Relaxed structures: amorphous Si51Al49 oxynitride with 23% N

A learned potential made each cell by melting and quenching, and DFT then relaxed it at 0 K.

A cell of the glass, with its volume free (Al18N14O46Si20), relaxed in r2SCAN+rVV10:
98
Lattice="10.4332 0 0 0 10.4332 0 0 0 10.4332" pbc="T T T"
O 8.227 5.346 0.203
Si 3.463 8.871 0.236
O 3.531 0.05 0.279
N 1.476 1.682 0.441
O 9.352 2.925 0.536
N 7.443 8.53 0.497
Al 9.839 4.815 0.739
Si 6.118 7.508 0.741
O 2.06 8.147 0.86
O 5.42 4.451 1.1
O 4.716 8.297 1.057
O 0.323 6.464 1.208
Si 2.823 1.04 1.328
Al 8.247 1.552 1.285
Si 0.236 2.35 1.35
O 10.031 9.045 1.334
Al 7.045 5.079 1.521
O 3.808 2.164 1.831
Si 0.693 7.987 1.811
O 0.608 3.961 1.858
Al 8.421 9.006 1.937
O 6.707 2.204 1.964
N 6.54 6.704 2.187
Al 4.477 3.637 2.34
O 7.685 0.056 2.469
O 2.403 10.381 2.478
N 9.88 1.488 2.566
O 8.022 4.432 2.782
O 3.065 4.582 2.769
Si 6.615 1.106 3.147
Si 1.628 4.055 3.154
O 5.169 0.451 3.456
O 8.502 8.073 3.544
N 0.927 8.232 3.502
O 1.575 2.501 3.647
Si 6.939 7.35 3.678
Si 2.031 9.531 3.793
Si 0.349 1.477 3.997
O 5.345 3.722 4.03
O 5.967 8.554 4.074
Al 7.105 4.377 4.217
O 0.909 4.903 4.351
O 7.228 1.722 4.503
O 1.144 0.188 4.628
N 3.41 8.986 4.634
Si 4.964 9.72 4.584
Al 9.933 8.268 4.676
N 6.983 6.179 4.924
O 2.839 6.333 5.248
O 9.987 1.821 5.448
O 2.939 3.727 5.466
Si 4.542 3.683 5.508
O 8.101 3.967 5.642
Si 1.968 5.015 5.607
Al 8.257 2.219 5.759
Si 3.325 7.758 5.839
O 5.219 10.36 6.017
O 9.82 9.58 6.091
N 9.547 7.157 6.238
O 5.062 4.982 6.251
Al 8.456 5.598 6.343
Si 5.895 6.34 6.284
O 7.352 8.91 6.352
O 4.946 2.498 6.478
N 4.787 7.534 6.713
O 1.928 8.145 6.701
Si 8.773 8.586 6.947
Al 10.081 0.736 7
N 1.199 5.148 7.089
Al 6.514 10.332 7.122
Al 0.687 6.889 7.233
N 8.178 1.183 7.299
O 7.076 6.062 7.438
O 9.159 4.939 7.912
O 0.966 0.116 8.149
Si 4.611 2.416 8.102
O 0.377 2.651 8.153
Si 0.222 4.285 8.193
Al 1.862 8.968 8.319
O 5.874 1.365 8.416
O 3.175 1.774 8.354
Al 5.072 7.919 8.526
O 8.848 8.908 8.537
O 6.306 9.294 8.646
Si 7.472 1.817 8.79
O 4.736 3.826 8.846
O 0.864 7.516 8.871
Al 1.604 1.613 9.019
O 7.403 3.394 8.994
Al 7.484 5.165 9.001
N 3.45 8.554 9.036
Si 7.677 9.507 9.611
O 0.491 4.877 9.709
N 5.831 6.518 9.723
N 7.971 0.727 10.025
Al 4.591 5.098 10.032
O 3.022 5.685 10.246
Al 1.512 6.422 10.182

A cell of the glass, with its volume free (Al18N14O46Si20), relaxed in r2SCAN+rVV10:
98
Lattice="10.4105 0 0 0 10.4105 0 0 0 10.4105" pbc="T T T"
Al 5.87 9.506 0.002
Al 8.035 5.529 0.168
Al 2.382 7.852 0.247
Si 2.226 5.294 0.403
O 5.553 7.781 0.41
N 4.599 0.241 0.525
O 9.638 4.626 0.552
Al 5.375 1.906 0.733
N 3.543 6.431 0.793
O 9.357 0.64 0.919
N 1.948 1.163 0.86
O 5.828 5.129 0.871
N 7.253 9.419 1.244
O 6.985 1.674 1.373
Si 3.237 0.16 1.511
O 7.809 6.62 1.534
Si 6.871 7.872 1.666
Si 7.908 0.442 1.84
Al 0.388 1.203 1.881
N 1.701 4.596 1.878
N 2.609 8.872 1.853
Si 10.384 4.269 1.988
O 4.74 2.976 2.123
Si 5.477 4.446 2.298
O 10.229 2.726 2.376
Al 3.928 7.321 2.449
O 0.316 7.728 2.849
O 5.67 7.753 2.783
O 3.521 0.722 3.014
O 4.229 5.323 3.01
O 6.794 4.293 3.134
Si 1.325 8.973 3.071
O 0.68 0.043 3.155
N 9.717 5.168 3.242
Si 2.623 4.827 3.31
O 8.282 0.395 3.384
Al 4.191 2.149 3.685
Si 0.208 6.423 3.899
O 2.928 3.427 4.144
Al 8.287 4.413 4.05
N 1.908 6.057 4.188
O 3.969 7.744 4.179
O 7.312 7.742 4.499
Si 5.61 8.079 4.532
O 1.778 8.924 4.681
O 5.469 9.683 4.817
Al 8.691 0.657 5.031
N 5.472 2.073 4.966
N 8.391 2.85 5.079
Al 2.646 7.389 5.228
O 10.003 6.825 5.298
O 7.35 5.16 5.466
Al 0.944 10.382 5.501
O 10.283 1.375 5.578
O 9.695 9.559 5.61
Si 5.622 0.587 5.731
Al 6.701 3.296 5.702
O 2.403 1.449 5.832
Al 2.293 3.272 5.849
O 0.656 3.803 5.835
Si 7.147 6.751 5.811
O 5.545 7.086 5.908
Si 9.783 2.869 6.087
O 7.224 0.415 6.323
Al 9.664 8.031 6.47
O 2.927 7.544 6.887
O 4.58 0.436 7.05
O 3.403 3.658 7.067
N 8.019 7.436 7.088
O 1.924 9.952 7.108
Si 3.006 0.819 7.224
O 6.462 3.326 7.382
O 9.374 2.757 7.648
N 0.438 7.867 7.882
Si 2.014 8.427 7.855
Al 7.699 10.376 7.973
O 10.281 5.195 8.318
O 9.34 10.194 8.44
O 2.598 1.556 8.608
Al 4.064 3.902 8.623
Si 7.582 7.494 8.673
Si 6.736 2.927 8.893
O 6.826 9.035 8.87
O 4.313 5.589 8.959
Si 0.079 6.64 8.964
O 7.53 1.418 9.074
Al 9.647 3.805 9.053
O 2.736 8.776 9.257
O 6.669 6.32 9.353
O 7.885 3.956 9.543
Al 9.345 1.055 9.576
N 5.246 2.892 9.633
O 8.923 7.017 9.586
O 0.225 2.367 9.723
Si 1.88 2.174 9.931
O 2.484 3.803 9.89
Si 5.074 6.216 10.225
N 1.212 6.513 10.208

A cell of the glass, with its volume free (Al20N14O49Si20), relaxed in r2SCAN+rVV10:
103
Lattice="10.6255 0 0 0 10.6255 0 0 0 10.6255" pbc="T T T"
O 5.014 0.246 0.058
Al 2.088 9.221 0.245
O 4.335 6.103 0.391
O 3.141 2.377 0.567
O 6.871 6.891 0.567
O 8.241 1.906 0.694
N 0.246 2.154 0.717
Si 2.873 5.517 0.837
Si 5.822 5.574 0.794
N 5.508 2.415 1.306
N 1.975 6.826 1.376
O 9.571 7.308 1.472
O 8.021 9.504 1.819
Al 7.239 2.617 1.881
Al 7.828 7.802 1.854
Al 5.665 0.318 1.956
N 2.569 9.329 2.017
O 3.282 4.579 2.213
Al 3.907 2.653 2.323
Al 0.422 6.676 2.347
O 5.51 9.233 2.301
Si 0.163 1.623 2.393
O 0.151 4.999 2.447
N 5.8 5.102 2.413
O 8.143 4.106 2.469
O 9.962 0.246 2.6
O 4.108 0.809 2.637
Si 2.683 7.775 2.589
O 1.693 1.232 2.831
Si 2.766 0.015 3.032
Si 8.42 10.544 2.981
N 7.126 1.104 3.056
Si 9.645 4.18 3.184
Si 4.373 5.466 3.249
N 4.124 7.16 3.202
N 7.09 7.306 3.472
Si 5.508 8.168 3.52
N 10.112 2.63 3.61
Al 7.209 5.372 3.593
O 1.434 7.583 3.746
O 3.786 2.749 4.026
O 9.076 5.308 4.322
O 2.865 10.048 4.59
N 8.341 10.123 4.715
O 4.256 5.09 4.811
Al 7.039 1.025 4.956
O 6.682 4.449 4.968
Al 7.413 8.442 5.111
N 5.622 8.816 5.085
Si 3.465 3.708 5.236
O 1.957 4.329 5.177
Al 1.751 8.703 5.207
Al 9.821 2.216 5.407
O 0.135 9.069 5.564
O 5.501 0.905 5.793
O 8.492 7.343 5.845
Si 9.206 5.959 5.887
N 7.998 2.315 5.984
Al 4.439 9.902 5.952
Si 9.538 9.982 6.055
O 0.17 6.037 6.211
O 10.454 3.486 6.318
Si 7.339 3.867 6.293
Si 0.926 4.593 6.365
O 3.017 8.555 6.533
N 10.153 0.868 6.616
O 3.65 2.928 6.648
O 8.408 4.956 6.858
O 8.499 9.454 7.194
Al 5.472 1.434 7.547
O 6.316 3.648 7.589
O 4.534 10.462 7.715
Al 8.661 1.738 7.804
O 1.642 4.532 7.818
O 1.418 9.816 8.021
Si 2.369 8.545 8.082
Al 0.504 0.613 8.224
O 7.072 0.93 8.26
Al 3.069 3.418 8.265
O 6.397 6.291 8.397
O 1.79 7.112 8.361
O 4.172 4.763 8.563
Si 5.754 4.83 8.665
Al 8.073 9.985 8.823
O 1.675 2.122 8.886
O 4.523 2.198 8.997
O 9.188 2.972 9.011
Al 1.217 5.682 9.116
O 6.453 9.066 9.232
N 9.54 0.508 9.263
Al 4.843 9.75 9.289
Al 7.078 7.444 9.457
O 3.347 8.79 9.48
O 8.669 8.197 9.692
O 10.323 6.139 9.819
O 6.25 4.525 10.237
Si 9.433 1.933 10.258
O 2.11 4.721 10.313
Si 10.002 7.582 10.422
O 2.019 0.252 10.497
Si 1.702 1.788 10.519
O 0.525 8.651 10.473
Si 4.684 1.875 10.582

A cell of the glass, with its volume free (Al20N14O47Si19), relaxed in r2SCAN+rVV10:
100
Lattice="10.567 0 0 0 10.567 0 0 0 10.567" pbc="T T T"
O 3.761 4.885 0.088
Al 2.501 3.692 0.174
Si 9.377 9.832 0.161
O 3.403 10.429 0.188
O 6.401 5.331 0.439
Si 4.906 5.924 0.46
N 8.341 0.71 0.716
O 1.725 6.989 0.698
Al 6.826 9.962 0.663
Al 9.933 4.046 0.806
O 1.109 4.441 0.91
O 2.73 2.256 1.046
N 10.365 9.221 1.328
Si 3.133 0.798 1.5
Al 1.68 8.538 1.653
Al 1.019 5.872 2.034
N 8.756 3.237 2.099
O 9.809 5.475 2.139
O 4.973 6.256 2.135
O 6.099 9.235 2.075
O 1.791 0.051 2.175
Si 8.586 1.596 2.341
O 5.508 3.536 2.345
O 3.257 8.504 2.34
O 4.354 0.849 2.541
Al 4.83 8.04 2.613
O 0.636 7.5 2.825
Si 9.921 8.503 2.812
O 10 1.108 2.998
Al 5.485 2 3.103
Si 5.697 4.94 3.101
Si 8.88 4.588 3.187
N 7.23 1.036 3.304
Si 0.789 0.397 3.44
N 7.325 5.344 3.417
N 8.375 8.339 3.394
O 1.779 5.34 3.547
Al 7.066 9.653 3.577
O 0.181 9.516 4.033
Al 7.391 6.986 4.161
O 5.76 7.892 4.186
O 4.767 4.97 4.423
O 1.637 0.944 4.641
N 9.875 4.541 4.621
Si 0.834 5.471 4.827
O 5.426 2.297 4.925
Al 6.909 1.334 5.177
O 3.654 9.442 5.503
N 6.701 9.987 5.482
N 0.446 6.917 5.615
Al 0.312 8.687 5.628
Al 4.962 3.859 5.743
Al 5.197 8.767 5.709
Al 2.523 0.104 5.893
O 7.62 6.65 5.942
O 7.918 2.4 6.119
O 9.173 8.506 6.092
O 1.347 4.554 6.204
Al 10.199 3.827 6.265
O 9.05 0.211 6.492
Al 9.385 6.742 6.469
Si 8.004 9.546 6.546
O 6.162 4.619 6.713
O 2.975 1.433 6.805
O 1.111 9.753 6.848
O 5.331 7.363 6.936
O 3.776 3.814 7.134
Si 6.501 6.108 7.073
Si 8.858 1.643 7.198
O 9.438 5.082 7.314
N 10.331 2.411 7.372
Al 2.297 4.894 7.721
O 7.356 8.994 7.891
Si 3.305 2.431 7.963
O 3.113 6.461 8.297
O 9.496 7.269 8.346
O 4.215 9.438 8.41
Al 4.408 7.692 8.499
Si 0.893 9.876 8.528
O 8.119 1.269 8.588
N 7.029 6.191 8.672
O 0.91 5.679 8.823
Si 9.857 5.709 8.789
O 1.358 0.799 8.936
O 4.301 1.634 8.948
Si 0.597 2.285 8.872
N 2.061 3.281 8.874
Al 7.92 7.815 9.016
O 1.642 8.642 9.182
O 9.946 9.884 9.202
Si 4.415 0.079 9.479
Al 1.892 6.98 9.542
O 7.351 3.282 9.86
Si 7.443 4.937 9.85
O 5.9 0.058 10.035
Si 8.427 2.043 9.976
N 10.051 2.556 10.131
N 9.082 5.236 10.155
O 4.773 7.322 10.209
O 8.03 8.795 10.527
